Relaxed crystal structures

Cu4IBr3 (P-43m), relaxed in r2SCAN+rVV10:
{"group": "P-43m", "cell": {"a": 5.713}, "sites": [["I", "1a", 0, 0, 0], ["Br", "3c", 0, 0.5, 0.5], ["Cu", "4e", 0.2576, 0.2576, 0.2576]]}

Cu4IBr2Cl (P-42m), relaxed in r2SCAN+rVV10:
{"group": "P-42m", "cell": {"a": 5.617, "c": 5.684}, "sites": [["I", "1a", 0, 0, 0], ["Cl", "1d", 0.5, 0.5, 0], ["Br", "2f", 0.5, 0, 0.5], ["Cu", "4n", 0.2678, 0.2678, 0.2483]]}

Cu4IBr2Cl (Pm), relaxed in r2SCAN+rVV10:
{"group": "Pm", "cell": {"a": 6.833, "b": 3.993, "c": 6.571, "beta": 90.08}, "sites": [["I", "1a", 0, 0, 0], ["Cl", "1b", 0.4909, 0.5, -0.0055], ["Br", "1a", 0.3432, 0, 0.4974], ["Br", "1b", 0.8235, 0.5, 0.4985], ["Cu", "1a", 0.0012, 0, 0.3877], ["Cu", "1b", 0.4948, 0.5, 0.3434], ["Cu", "1a", 0.3552, 0, 0.8704], ["Cu", "1b", 0.805, 0.5, 0.8675]]}

CuBr (P63mc), relaxed in r2SCAN+rVV10:
{"group": "P6_3mc", "cell": {"a": 3.954, "c": 6.547}, "sites": [["Br", "2b", "1/3", "2/3", 0], ["Cu", "2b", "1/3", "2/3", 0.3702]]}

Cu4IBr3 (Amm2), relaxed in r2SCAN+rVV10:
{"group": "Amm2", "cell": {"a": 4.179, "b": 9.331, "c": 9.732}, "sites": [["I", "2a", 0, 0, 0.216], ["Br", "2a", 0, 0, 0.7633], ["Br", "4e", 0.5, 0.226, 0.4949], ["Cu", "4d", 0, 0.1347, -0.017], ["Cu", "2b", 0.5, 0, 0.3658], ["Cu", "2b", 0.5, 0, 0.6289]]}
